Relaxed point defects in Mg3BeSe4 (I-42m)

Each is one defect in a periodic cell, named by the atoms that it adds and removes. Nearby atoms may have rearranged, and its site needn't be the most stable one. Unless it was free, the lattice is the bulk crystal's, which may come from another functional.

Mg in place of one Se atom (Be6Mg19Se23, charge -4), loosely relaxed in r2SCAN+rVV10:
48
Lattice="2.8752 -8.6257 -5.6921 2.8752 8.6257 -5.6921 8.6257 -2.8752 5.6921" pbc="T T T"
Mg 5.784 0.138 -10.804
Mg 5.782 -2.484 -8.514
Mg 6.117 0.426 -7.47
Se 10.137 -1.248 -7.251
Se 4.451 4.558 -7.171
Se 7.071 -4.291 -7.08
Se 4.202 -1.481 -6.645
Mg 4.068 2.134 -6.246
Mg 8.016 2.289 -6.198
Be 5.783 -5.65 -5.789
Mg 8.595 -2.664 -5.767
Be 5.672 -0.216 -5.204
Se 12.573 -0.955 -4.579
Se 7.188 -6.929 -4.546
Se 9.941 1.378 -4.494
Se 7.142 4.246 -4.499
Se 4.71 6.949 -4.527
Se 4.479 -4.408 -4.448
Se 10.248 -4.175 -4.377
Se 7.135 -1.449 -4.055
Se 4.425 1.159 -3.908
Mg 5.673 -8.383 -3
Mg 2.939 -5.788 -2.928
Mg 8.652 -5.528 -2.938
Mg 11.85 -2.717 -2.808
Mg 5.816 2.933 -2.776
Mg 11.256 2.859 -2.799
Mg 5.78 -3.084 -2.716
Mg 8.783 -0.031 -2.717
Mg 2.701 -0.099 -2.586
Se 9.815 -7.244 -1.475
Se 4.301 -1.61 -1.298
Se 7.465 1.664 -1.265
Se 7.353 -4.267 -1.186
Se 10.135 -1.551 -1.192
Se 1.459 1.625 -1.204
Se 9.979 4.375 -1.193
Be 8.394 -8.472 -0.208
Be 2.995 -3.004 -0.099
Mg 5.854 0.049 -0.072
Be 8.698 -2.861 -0.011
Be 8.713 3.034 0.139
Mg 11.236 -5.901 0.155
Se 7.376 -1.505 1.308
Se 10.006 1.776 1.408
Se 9.808 -4.199 1.462
Mg 5.766 -2.912 2.761
Mg 8.707 0.146 2.813

Mg in place of one Se atom (Be6Mg19Se23, charge +3, atomic moments summing to 0.2 μB), relaxed in r2SCAN+rVV10:
48
Lattice="2.8752 -8.6257 -5.6921 2.8752 8.6257 -5.6921 8.6257 -2.8752 5.6921" pbc="T T T"
Mg 5.707 -2.926 -8.6
Se 4.355 -1.37 -7.077
Se 6.997 -4.438 -7.043
Se 10.009 -1.242 -6.998
Se 4.553 4.283 -7.011
Be 5.711 -5.782 -5.773
Mg 8.559 -2.934 -5.709
Mg 2.884 2.904 -5.653
Be 5.319 -0.399 -5.455
Mg 7.433 1.677 -5.436
Se 10.197 -4.452 -4.471
Se 4.452 -4.444 -4.451
Se 12.76 -1.321 -4.469
Se 7.072 -1.177 -4.453
Se 10.021 1.412 -4.501
Se 7.14 4.249 -4.474
Se 4.409 6.973 -4.459
Se 7.003 -7.062 -4.444
Se 4.508 1.302 -4.393
Mg 5.723 -8.667 -3.022
Mg 2.884 -5.779 -3.019
Mg 8.644 -5.801 -2.965
Mg 5.709 -2.866 -2.899
Mg 11.467 -2.887 -2.94
Mg 2.793 -0.054 -2.866
Mg 8.672 0.01 -2.754
Mg 11.6 2.723 -2.761
Mg 5.744 2.885 -2.72
Mg 8.476 5.813 -2.723
Se 7.465 -4.058 -1.548
Se 9.903 4.114 -1.454
Se 9.852 -7.398 -1.413
Se 4.145 -1.609 -1.371
Se 1.529 1.544 -1.382
Se 10.057 -1.516 -1.342
Se 7.289 1.51 -1.305
Be 8.717 -2.798 -0.185
Be 8.559 -8.607 -0.079
Mg 11.404 -5.866 -0.094
Be 2.91 -2.934 -0.066
Be 8.609 2.845 -0.053
Mg 5.687 -0.052 -0.035
Mg 6.875 -4.595 0.808
Se 9.833 -4.26 1.245
Se 7.232 -1.73 1.254
Se 9.876 1.537 1.278
Mg 8.572 -0.081 2.771
Mg 8.59 -2.922 5.587

Mg in place of one Se atom (Be6Mg19Se23, charge +1, atomic moments summing to 0.4 μB), relaxed in r2SCAN+rVV10:
48
Lattice="2.8752 -8.6257 -5.6921 2.8752 8.6257 -5.6921 8.6257 -2.8752 5.6921" pbc="T T T"
Mg 5.801 -2.891 -8.578
Se 7.096 -4.442 -7.053
Se 4.507 -1.243 -7.059
Se 10.184 -1.239 -7.041
Se 4.518 4.427 -7.049
Mg 6.428 0.678 -6.314
Be 5.807 -5.781 -5.76
Mg 8.677 -2.897 -5.758
Mg 2.906 -2.84 -5.617
Be 4.889 -0.86 -4.881
Se 4.514 -4.486 -4.45
Se 7.103 -1.221 -4.481
Se 4.504 1.334 -4.456
Se 10.17 1.339 -4.455
Se 7.117 -6.993 -4.39
Se 10.249 -4.405 -4.408
Se 12.868 -1.263 -4.386
Se 7.08 4.404 -4.421
Se 4.475 7.108 -4.355
Mg 5.771 -8.486 -2.881
Mg 3.031 -5.767 -2.873
Mg 8.694 -5.695 -2.86
Mg 5.638 -2.782 -2.932
Mg 11.501 -2.803 -2.896
Mg 2.904 -0.104 -2.906
Mg 8.653 0.062 -2.843
Mg 5.812 2.871 -2.829
Se 7.335 -4.05 -1.458
Se 1.642 1.545 -1.386
Se 9.98 -7.272 -1.32
Se 9.945 -1.532 -1.348
Se 7.347 1.578 -1.304
Se 9.961 4.198 -1.343
Se 4.194 -1.541 -1.249
Mg 5.874 -5.609 -0.11
Mg 11.487 0.052 -0.06
Be 8.667 -8.581 -0.033
Be 2.894 -2.863 0.013
Be 8.597 -2.815 -0.037
Mg 0.04 0.024 -0.045
Mg 5.78 0.019 0.031
Be 8.675 2.908 -0.017
Se 9.864 -4.154 1.258
Se 7.335 -1.545 1.322
Se 9.959 1.591 1.301
Mg 8.638 -5.754 2.814
Mg 5.753 -2.858 2.823
Mg 8.664 0.015 2.85

Mg in place of one Se atom (Be6Mg19Se23, charge -1, atomic moments summing to 0.3 μB), relaxed in r2SCAN+rVV10:
48
Lattice="2.8752 -8.6257 -5.6921 2.8752 8.6257 -5.6921 8.6257 -2.8752 5.6921" pbc="T T T"
Mg 5.746 0.006 -11.269
Mg 5.775 -2.83 -8.561
Se 7.102 -4.416 -7.098
Se 9.902 -1.07 -7.146
Se 4.718 4.13 -7.089
Se 4.377 -1.335 -7.013
Mg 6.917 1.374 -6.55
Be 5.792 -5.685 -5.784
Mg 8.605 -2.809 -5.754
Be 11.316 0.072 -5.793
Mg 2.972 2.874 -5.666
Be 5.845 5.575 -5.72
Be 5.483 -0.265 -5.383
Se 12.587 -1.311 -4.582
Se 7.099 -7 -4.508
Se 4.478 -4.373 -4.51
Se 4.453 6.887 -4.549
Se 10.205 -4.389 -4.435
Se 7.03 -1.404 -4.26
Se 7.159 4.503 -4.254
Se 4.353 1.244 -4.202
Se 10.283 1.333 -4.249
Mg 3.108 -6.148 -3.3
Mg 5.344 -8.336 -3.194
Mg 8.615 -5.713 -2.927
Mg 11.493 -2.821 -2.858
Mg 5.832 2.852 -2.864
Mg 5.736 -3.012 -2.776
Mg 8.641 0.003 -2.843
Mg 2.795 -0.051 -2.694
Mg 11.665 2.766 -2.691
Mg 8.579 5.907 -2.702
Se 9.859 -7.302 -1.387
Se 7.48 -4.113 -1.302
Se 4.21 -1.635 -1.293
Se 9.987 -1.523 -1.263
Se 1.508 1.603 -1.282
Se 7.357 1.557 -1.298
Se 9.975 4.195 -1.335
Mg 11.412 -5.764 -0.037
Mg 5.776 -0.027 -0.013
Be 8.67 2.912 -0.02
Mg 5.979 -5.601 0.128
Be 8.696 -2.831 0.063
Se 9.967 1.586 1.299
Se 9.935 -4.209 1.389
Se 7.329 -1.561 1.358
Mg 8.63 0.043 2.834

Mg in place of one Se atom (Be6Mg19Se23, charge -3, atomic moments summing to 0.4 μB), relaxed in r2SCAN+rVV10:
48
Lattice="2.8752 -8.6257 -5.6921 2.8752 8.6257 -5.6921 8.6257 -2.8752 5.6921" pbc="T T T"
Mg 5.776 0.149 -10.866
Mg 5.784 -2.64 -8.556
Mg 6.113 0.481 -7.439
Se 10.098 -1.232 -7.241
Se 4.478 4.537 -7.14
Se 7.093 -4.307 -7.043
Se 4.312 -1.492 -6.695
Mg 3.957 2.16 -6.213
Mg 8.166 2.418 -6.162
Be 5.789 -5.66 -5.765
Mg 8.659 -2.723 -5.729
Be 5.53 -0.165 -5.161
Se 12.543 -0.996 -4.603
Se 7.196 -6.932 -4.535
Se 9.986 1.398 -4.482
Se 7.139 4.272 -4.468
Se 4.664 6.967 -4.489
Se 4.485 -4.437 -4.385
Se 10.287 -4.219 -4.358
Se 7.137 -1.36 -4.158
Se 4.35 1.194 -3.883
Mg 5.678 -8.346 -3.014
Mg 2.837 -5.803 -2.98
Mg 8.658 -5.545 -2.93
Mg 5.794 -2.974 -2.768
Mg 11.836 -2.718 -2.807
Mg 5.819 2.925 -2.766
Mg 11.304 2.864 -2.8
Mg 8.79 -0.012 -2.732
Mg 2.66 -0.111 -2.566
Se 9.838 -7.238 -1.463
Se 4.279 -1.598 -1.284
Se 7.461 1.646 -1.271
Se 7.323 -4.236 -1.237
Se 10.103 -1.589 -1.219
Se 1.457 1.637 -1.191
Se 9.994 4.358 -1.198
Be 8.392 -8.466 -0.216
Be 2.993 -2.993 -0.058
Mg 5.857 0.038 -0.058
Be 8.673 -2.884 -0.005
Mg 11.312 -5.906 0.133
Be 8.727 2.997 0.116
Se 7.374 -1.528 1.313
Se 9.848 -4.223 1.42
Se 10.019 1.698 1.354
Mg 5.765 -2.896 2.791
Mg 8.698 0.123 2.807

Mg in place of one Se atom (Be6Mg19Se23, charge -5, atomic moments summing to 0.2 μB), loosely relaxed in r2SCAN+rVV10:
48
Lattice="2.8752 -8.6257 -5.6921 2.8752 8.6257 -5.6921 8.6257 -2.8752 5.6921" pbc="T T T"
Mg 5.706 0.042 -10.673
Mg 5.595 -2.443 -8.645
Mg 6.049 0.264 -7.545
Se 10.165 -1.177 -7.272
Se 4.503 4.53 -7.184
Se 6.988 -4.223 -7.123
Se 4.225 -1.459 -6.503
Mg 4.09 2.075 -6.323
Mg 7.733 1.993 -6.078
Be 5.789 -5.638 -5.807
Mg 8.514 -2.552 -5.845
Be 5.749 -0.113 -5.156
Se 7.217 -6.902 -4.566
Se 12.621 -0.885 -4.55
Se 10.171 -4.151 -4.475
Se 9.946 1.393 -4.492
Se 7.16 4.25 -4.488
Se 4.74 6.925 -4.49
Se 4.536 -4.428 -4.402
Se 7.142 -1.425 -3.993
Se 4.407 1.229 -3.91
Mg 5.648 -8.286 -3.019
Mg 3.084 -5.875 -2.887
Mg 8.667 -5.491 -2.945
Mg 11.931 -2.849 -2.935
Mg 11.278 2.842 -2.785
Mg 5.777 3.017 -2.767
Mg 5.81 -3.099 -2.658
Mg 8.842 -0.032 -2.702
Mg 2.712 -0.067 -2.583
Se 9.859 -7.187 -1.463
Se 4.302 -1.594 -1.301
Se 10.204 -1.599 -1.252
Se 7.441 1.671 -1.318
Se 7.433 -4.228 -1.166
Se 1.447 1.609 -1.17
Se 9.971 4.361 -1.221
Be 8.441 -8.433 -0.19
Be 3.009 -3.008 -0.081
Mg 5.866 0.058 -0.082
Be 8.751 -2.85 -0.03
Be 8.659 3.044 0.095
Mg 11.274 -5.917 0.256
Se 7.384 -1.5 1.293
Se 9.92 1.71 1.341
Se 9.815 -4.188 1.495
Mg 5.764 -2.901 2.755
Mg 8.695 0.117 2.841

Be in place of one Se atom (Be7Mg18Se23, charge +2), loosely relaxed in r2SCAN+rVV10:
48
Lattice="2.8752 -8.6257 -5.6921 2.8752 8.6257 -5.6921 8.6257 -2.8752 5.6921" pbc="T T T"
Se 7.135 -1.263 -9.718
Be 5.694 -0.024 -8.589
Mg 5.753 -3.003 -8.485
Mg 8.476 0.368 -8.206
Mg 6.133 2.741 -8.249
Se 7.083 -4.466 -6.956
Se 4.476 -1.242 -7.03
Se 10.14 -1.249 -7.007
Se 4.528 4.409 -7.043
Mg 8.636 -2.878 -5.688
Mg 2.883 2.915 -5.708
Be 5.777 -5.757 -5.633
Mg 2.822 -2.978 -5.59
Be 5.596 -0.12 -5.499
Se 10.217 -4.43 -4.386
Se 7.094 -1.24 -4.412
Se 10.201 1.331 -4.366
Se 4.471 1.361 -4.393
Se 7.069 4.435 -4.377
Se 7.019 -7.068 -4.299
Se 4.478 -4.444 -4.33
Se 13.068 -1.439 -4.07
Mg 8.638 -5.734 -2.873
Mg 5.792 -2.827 -2.867
Mg 2.882 0.031 -2.859
Mg 11.353 -2.846 -2.812
Mg 8.6 0.061 -2.804
Mg 5.767 2.877 -2.8
Se 9.954 -7.337 -1.335
Se 7.354 -4.145 -1.346
Se 4.21 -1.525 -1.319
Se 9.903 -1.505 -1.29
Se 1.61 1.601 -1.323
Se 7.308 1.592 -1.267
Se 9.948 4.194 -1.343
Be 3.174 -3.117 -0.278
Be 8.43 -8.412 -0.198
Mg 5.821 -5.686 -0.013
Be 8.624 -2.846 -0.001
Be 8.654 2.902 -0.005
Mg 5.745 0.026 0.086
Se 9.974 -4.148 1.279
Se 7.328 -1.572 1.321
Se 9.948 1.591 1.308
Mg 8.697 -5.706 2.83
Mg 5.757 -2.821 2.848
Mg 8.664 -0.02 2.813
Mg 8.646 -2.844 5.586

Be in place of one Se atom (Be7Mg18Se23, charge +4), relaxed in r2SCAN+rVV10:
48
Lattice="2.8752 -8.6257 -5.6921 2.8752 8.6257 -5.6921 8.6257 -2.8752 5.6921" pbc="T T T"
Be 5.469 -0.337 -8.83
Mg 5.726 -3.163 -8.398
Se 4.524 -1.251 -7.032
Se 7.148 -4.512 -6.922
Se 10.133 -1.27 -6.872
Se 4.513 4.418 -6.943
Be 5.766 -5.754 -5.688
Mg 8.602 -2.926 -5.591
Mg 2.866 2.892 -5.644
Be 5.475 -0.29 -5.282
Se 4.516 -4.328 -4.431
Se 4.499 1.354 -4.379
Se 7.042 -7.028 -4.346
Se 10.237 -4.44 -4.349
Se 7.098 -1.259 -4.338
Se 10.247 1.367 -4.293
Se 7.035 4.548 -4.257
Se 13.064 -1.606 -4.087
Se 4.131 7.188 -4.147
Mg 6.062 -8.898 -3.11
Mg 2.773 -5.426 -3.09
Mg 8.655 -5.746 -2.864
Mg 2.882 0.058 -2.853
Mg 5.768 -2.812 -2.785
Mg 8.611 0.085 -2.786
Mg 5.81 2.846 -2.782
Mg 11.269 -2.865 -2.719
Mg 8.652 5.851 -2.705
Se 7.408 -4.11 -1.37
Se 1.606 1.644 -1.353
Se 9.942 -7.348 -1.335
Se 4.183 -1.491 -1.283
Se 7.362 1.618 -1.257
Se 9.951 4.165 -1.348
Se 9.895 -1.459 -1.245
Be 8.298 -8.225 -0.285
Be 3.202 -3.093 -0.24
Mg 11.427 -5.766 -0.005
Be 8.637 -2.812 0.007
Mg 5.811 0.061 0.023
Be 8.67 2.907 0.031
Mg 6.203 -5.212 0.487
Se 9.977 -4.133 1.288
Se 7.276 -1.6 1.33
Se 9.927 1.575 1.328
Mg 8.62 -0.032 2.777
Mg 8.767 -5.682 2.904
Mg 8.67 -2.836 5.449

Be in place of one Se atom (Be7Mg18Se23, charge -2), loosely relaxed in r2SCAN+rVV10:
48
Lattice="2.8752 -8.6257 -5.6921 2.8752 8.6257 -5.6921 8.6257 -2.8752 5.6921" pbc="T T T"
Mg 5.759 0.018 -11.275
Mg 5.762 -2.798 -8.541
Se 7.091 -4.425 -7.092
Se 9.981 -1.132 -7.094
Se 4.651 4.252 -7.054
Se 4.347 -1.379 -6.982
Be 6.957 1.243 -6.702
Be 5.783 -5.695 -5.755
Mg 8.623 2.765 -5.798
Mg 8.581 -2.813 -5.727
Be 11.378 0.029 -5.73
Mg 2.97 2.852 -5.697
Be 5.812 5.659 -5.671
Be 5.713 0 -5.635
Se 7.103 -7.012 -4.484
Se 4.446 -4.439 -4.451
Se 12.698 -1.286 -4.468
Se 10.198 -4.401 -4.424
Se 4.491 7.01 -4.432
Se 6.998 -1.396 -4.295
Se 4.354 1.253 -4.26
Se 10.253 1.33 -4.291
Se 7.155 4.471 -4.328
Mg 3.171 -6.15 -2.97
Mg 5.409 -8.218 -2.93
Mg 8.603 -5.709 -2.891
Mg 8.617 -0.019 -2.903
Mg 5.802 2.855 -2.926
Mg 5.739 -2.995 -2.797
Mg 11.53 -2.857 -2.836
Mg 2.826 -0.031 -2.751
Mg 8.569 5.864 -2.766
Mg 11.605 2.789 -2.737
Se 9.869 -7.324 -1.373
Se 7.403 -4.164 -1.268
Se 4.206 -1.606 -1.299
Se 9.956 -1.544 -1.296
Se 1.523 1.592 -1.294
Se 7.357 1.571 -1.335
Se 9.97 4.218 -1.321
Mg 11.426 -5.797 -0.006
Be 8.663 -2.859 0.032
Mg 5.777 -0.004 -0.03
Be 8.655 2.908 -0.022
Se 7.33 -1.545 1.343
Se 9.978 1.588 1.281
Se 9.923 -4.206 1.377
Mg 8.645 0.048 2.831

Be in place of one Se atom (Be7Mg18Se23, charge -4), loosely relaxed in r2SCAN+rVV10:
48
Lattice="2.8752 -8.6257 -5.6921 2.8752 8.6257 -5.6921 8.6257 -2.8752 5.6921" pbc="T T T"
Mg 5.92 0.198 -10.634
Mg 5.785 2.651 -8.541
Mg 6.058 -2.084 -8.182
Be 6.308 0.506 -7.706
Se 10.168 -1.361 -7.267
Se 4.412 4.425 -7.2
Se 7.096 -4.285 -7.011
Se 4.044 -1.645 -6.654
Mg 7.647 1.828 -6.117
Be 5.569 -0.171 -5.863
Be 5.806 -5.668 -5.715
Mg 8.738 -2.787 -5.671
Mg 2.945 2.993 -5.593
Se 12.585 -1.006 -4.571
Se 9.908 1.36 -4.59
Se 7.147 4.165 -4.603
Se 4.713 6.861 -4.581
Se 7.163 -6.981 -4.447
Se 4.484 -4.491 -4.304
Se 10.38 -4.228 -4.295
Se 7.083 -1.314 -4.318
Se 4.374 1.302 -4.229
Mg 5.6 -8.543 -2.947
Mg 8.709 -5.546 -2.929
Mg 11.256 2.837 -2.871
Mg 5.864 -2.936 -2.834
Mg 8.695 -0.033 -2.822
Mg 5.749 2.943 -2.83
Mg 2.79 -0.01 -2.732
Mg 12.247 -2.573 -2.535
Se 9.812 -7.298 -1.45
Se 4.28 -1.589 -1.38
Se 7.394 -4.167 -1.294
Se 10.097 -1.514 -1.278
Se 7.403 1.634 -1.299
Se 1.528 1.603 -1.197
Se 10.003 4.3 -1.225
Be 8.388 -8.564 -0.223
Be 2.986 -3.056 -0.176
Be 8.683 -2.853 -0.062
Mg 5.803 0.034 -0.038
Be 8.72 3 0.098
Mg 11.205 -6.046 0.286
Se 7.375 -1.519 1.298
Se 9.806 -4.193 1.441
Se 10.063 1.734 1.444
Mg 5.785 -3.016 2.709
Mg 8.704 0.095 2.861

Be in place of one Se atom (Be7Mg18Se23, charge +3, atomic moments summing to 0.3 μB), relaxed in r2SCAN+rVV10:
48
Lattice="2.8752 -8.6257 -5.6921 2.8752 8.6257 -5.6921 8.6257 -2.8752 5.6921" pbc="T T T"
Be 5.651 -0.115 -8.719
Mg 5.744 -3.065 -8.47
Se 7.101 -4.485 -6.954
Se 4.516 -1.242 -7.044
Se 10.095 -1.226 -6.955
Se 4.555 4.373 -7
Be 5.767 -5.752 -5.67
Mg 8.61 -2.902 -5.65
Mg 2.883 2.903 -5.678
Be 5.487 -0.257 -5.346
Se 4.492 -4.4 -4.377
Se 10.227 -4.434 -4.389
Se 7.091 -1.259 -4.365
Se 4.478 1.347 -4.374
Se 7.023 -7.042 -4.33
Se 10.234 1.339 -4.313
Se 7.042 4.499 -4.295
Se 13.043 -1.537 -4.132
Se 4.216 7.252 -4.141
Mg 8.652 -5.741 -2.891
Mg 5.697 -8.468 -2.761
Mg 3.082 -5.775 -2.804
Mg 11.331 -2.87 -2.78
Mg 5.762 -2.824 -2.825
Mg 2.87 0.043 -2.847
Mg 8.599 0.065 -2.783
Mg 5.788 2.848 -2.777
Se 9.939 -7.338 -1.351
Se 7.409 -4.104 -1.382
Se 9.935 4.163 -1.39
Se 4.186 -1.517 -1.301
Se 9.922 -1.485 -1.278
Se 1.594 1.62 -1.338
Se 7.317 1.58 -1.246
Be 8.353 -8.307 -0.256
Be 3.162 -3.086 -0.228
Mg 11.438 -5.824 0.049
Be 8.653 -2.816 -0.003
Be 8.659 2.897 -0.004
Mg 5.752 0.02 0.073
Mg 6.16 -5.295 0.398
Se 9.975 -4.149 1.282
Se 7.307 -1.595 1.324
Se 9.936 1.581 1.306
Mg 8.642 -0.025 2.789
Mg 8.774 -5.728 2.881
Mg 5.736 -2.758 2.926
Mg 8.642 -2.869 5.492

Be in place of one Se atom (Be7Mg18Se23, charge +1, atomic moments summing to 0.3 μB), relaxed in r2SCAN+rVV10:
48
Lattice="2.8752 -8.6257 -5.6921 2.8752 8.6257 -5.6921 8.6257 -2.8752 5.6921" pbc="T T T"
Se 7.139 -1.249 -9.588
Mg 5.702 -3.011 -8.475
Be 5.692 -0.027 -8.34
Mg 6.161 2.656 -8.051
Mg 8.423 0.415 -8.018
Se 7.06 -4.517 -6.98
Se 4.317 -1.397 -7.013
Se 10.162 -1.259 -6.98
Se 4.544 4.457 -7.024
Be 5.705 0.017 -5.901
Mg 2.91 -8.606 -5.669
Mg 8.603 -2.89 -5.721
Mg 2.902 2.922 -5.733
Be 5.763 -5.792 -5.602
Mg 2.817 -3.014 -5.53
Se 7.051 -1.205 -4.545
Se 4.507 1.338 -4.507
Se 10.177 -4.457 -4.423
Se 10.199 1.38 -4.369
Se 7.119 4.453 -4.386
Se 6.995 -7.11 -4.252
Se 4.453 -4.514 -4.262
Se 13.09 -1.452 -3.968
Mg 8.62 -5.742 -2.863
Mg 5.808 -2.802 -2.943
Mg 8.57 0.041 -2.897
Mg 2.925 0.058 -2.907
Mg 5.755 2.868 -2.881
Mg 11.347 -2.908 -2.828
Se 7.41 -4.055 -1.386
Se 9.943 -7.342 -1.31
Se 4.241 -1.505 -1.347
Se 9.917 -1.471 -1.343
Se 1.607 1.557 -1.307
Se 7.3 1.584 -1.322
Se 9.963 4.215 -1.3
Be 3.21 -3.085 -0.265
Be 8.418 -8.405 -0.165
Mg 5.831 -5.675 -0.161
Be 8.66 -2.797 -0.024
Be 8.636 2.887 -0.028
Mg 5.746 0.052 0.085
Se 9.965 -4.13 1.291
Se 7.342 -1.544 1.317
Se 9.932 1.564 1.286
Mg 8.689 -5.681 2.847
Mg 8.67 -0.022 2.848
Mg 5.784 -2.809 2.857

Be in place of one Se atom (Be7Mg18Se23, charge -1, atomic moments summing to 0.3 μB), loosely relaxed in r2SCAN+rVV10:
48
Lattice="2.8752 -8.6257 -5.6921 2.8752 8.6257 -5.6921 8.6257 -2.8752 5.6921" pbc="T T T"
Mg 5.75 -2.798 -8.542
Se 7.083 -4.41 -7.082
Se 10.05 -1.178 -7.079
Se 4.353 -1.367 -6.983
Se 4.587 4.302 -7.034
Be 6.934 1.175 -6.683
Be 5.783 -5.692 -5.758
Mg 14.36 -2.878 -5.676
Mg 8.582 -2.815 -5.715
Be 11.446 0 -5.717
Mg 2.94 2.846 -5.672
Be 5.778 5.703 -5.667
Be 5.66 -0.02 -5.609
Se 7.12 -6.995 -4.487
Se 4.462 -4.432 -4.437
Se 10.212 -4.387 -4.431
Se 12.793 -1.291 -4.4
Se 10.207 1.292 -4.355
Se 7.105 4.419 -4.38
Se 4.479 7.091 -4.387
Se 7.006 -1.367 -4.306
Se 4.348 1.252 -4.253
Mg 5.576 -8.261 -2.896
Mg 3.154 -5.989 -2.888
Mg 8.65 -5.709 -2.9
Mg 8.616 -0.033 -2.869
Mg 5.771 2.845 -2.888
Mg 5.743 -2.945 -2.808
Mg 11.523 -2.86 -2.832
Mg 2.812 -0.042 -2.757
Mg 11.553 2.781 -2.795
Mg 8.568 5.808 -2.825
Se 9.887 -7.333 -1.362
Se 9.948 4.192 -1.353
Se 7.394 -4.169 -1.305
Se 4.188 -1.605 -1.291
Se 9.951 -1.557 -1.29
Se 1.532 1.595 -1.299
Se 7.351 1.569 -1.332
Mg 5.786 -5.801 -0.119
Mg 11.435 -5.79 -0.006
Be 8.655 -2.873 0.031
Mg 5.78 -0.014 -0.034
Be 8.647 2.899 -0.023
Se 7.325 -1.564 1.332
Se 9.97 1.596 1.285
Se 9.911 -4.217 1.365
Mg 8.643 0.036 2.822

Be in place of one Se atom (Be7Mg18Se23, charge -3, atomic moments summing to 0.4 μB), loosely relaxed in r2SCAN+rVV10:
48
Lattice="2.8752 -8.6257 -5.6921 2.8752 8.6257 -5.6921 8.6257 -2.8752 5.6921" pbc="T T T"
Mg 5.838 0.127 -10.82
Mg 5.858 2.623 -8.629
Mg 5.873 -2.36 -8.375
Be 6.319 0.514 -7.603
Se 10.111 -1.298 -7.255
Se 4.482 4.36 -7.167
Se 7.097 -4.297 -7.034
Se 4.129 -1.585 -6.668
Mg 7.76 1.922 -6.061
Be 5.811 -5.662 -5.736
Mg 8.703 -2.768 -5.684
Be 5.545 -0.057 -5.706
Mg 2.957 2.958 -5.608
Se 12.595 -1.041 -4.556
Se 7.161 4.195 -4.556
Se 7.192 -6.949 -4.482
Se 9.956 1.369 -4.541
Se 4.683 6.897 -4.534
Se 4.5 -4.471 -4.332
Se 10.362 -4.228 -4.308
Se 7.07 -1.29 -4.318
Se 4.37 1.299 -4.206
Mg 5.608 -8.408 -3.011
Mg 8.698 -5.548 -2.905
Mg 5.858 -2.924 -2.822
Mg 8.7 -0.029 -2.817
Mg 11.33 2.82 -2.841
Mg 5.775 2.932 -2.82
Mg 12.05 -2.685 -2.654
Mg 2.791 -0.031 -2.716
Se 9.822 -7.295 -1.434
Se 7.377 -4.172 -1.281
Se 4.272 -1.592 -1.346
Se 10.079 -1.532 -1.27
Se 7.423 1.638 -1.29
Se 1.533 1.602 -1.208
Se 10.019 4.298 -1.217
Be 8.393 -8.55 -0.197
Be 2.99 -3.051 -0.123
Be 8.669 -2.87 -0.039
Mg 5.822 0.028 -0.035
Be 8.713 3 0.089
Mg 11.247 -6.002 0.237
Se 7.378 -1.523 1.314
Se 9.836 -4.203 1.436
Se 10.06 1.719 1.431
Mg 5.773 -2.969 2.748
Mg 8.689 0.08 2.871

Be in place of one Se atom (Be7Mg18Se23, charge -5, atomic moments summing to 0.2 μB), loosely relaxed in r2SCAN+rVV10:
48
Lattice="2.8752 -8.6257 -5.6921 2.8752 8.6257 -5.6921 8.6257 -2.8752 5.6921" pbc="T T T"
Mg 5.85 0.126 -10.504
Mg 5.827 2.635 -8.524
Mg 5.928 -2.05 -8.272
Be 6.304 0.492 -7.699
Se 10.169 -1.333 -7.255
Se 4.445 4.428 -7.191
Se 7.05 -4.272 -7.041
Se 4.026 -1.65 -6.568
Mg 7.667 1.848 -6.137
Be 5.577 -0.171 -5.858
Be 5.785 -5.682 -5.733
Mg 8.703 -2.78 -5.712
Mg 2.963 2.977 -5.621
Se 12.602 -0.938 -4.556
Se 9.932 1.38 -4.561
Se 7.163 4.195 -4.564
Se 4.754 6.854 -4.564
Se 7.156 -6.976 -4.461
Se 4.502 -4.508 -4.298
Se 10.343 -4.232 -4.333
Se 7.098 -1.304 -4.314
Se 4.379 1.315 -4.219
Mg 5.582 -8.518 -2.944
Mg 8.692 -5.536 -2.946
Mg 11.269 2.829 -2.853
Mg 5.873 -2.938 -2.848
Mg 8.722 -0.033 -2.818
Mg 5.743 2.967 -2.825
Mg 2.784 -0.001 -2.734
Mg 12.304 -2.683 -2.623
Se 9.813 -7.279 -1.472
Se 4.288 -1.589 -1.397
Se 7.407 -4.149 -1.293
Se 10.132 -1.536 -1.304
Se 7.397 1.63 -1.305
Se 1.501 1.577 -1.183
Se 9.999 4.295 -1.24
Be 8.401 -8.533 -0.206
Be 3.014 -3.047 -0.153
Be 8.701 -2.847 -0.071
Mg 5.799 0.034 -0.038
Be 8.724 3.005 0.092
Mg 11.189 -6.081 0.322
Se 7.38 -1.519 1.29
Se 9.795 -4.191 1.449
Se 10.052 1.701 1.416
Mg 5.784 -2.999 2.724
Mg 8.711 0.083 2.865
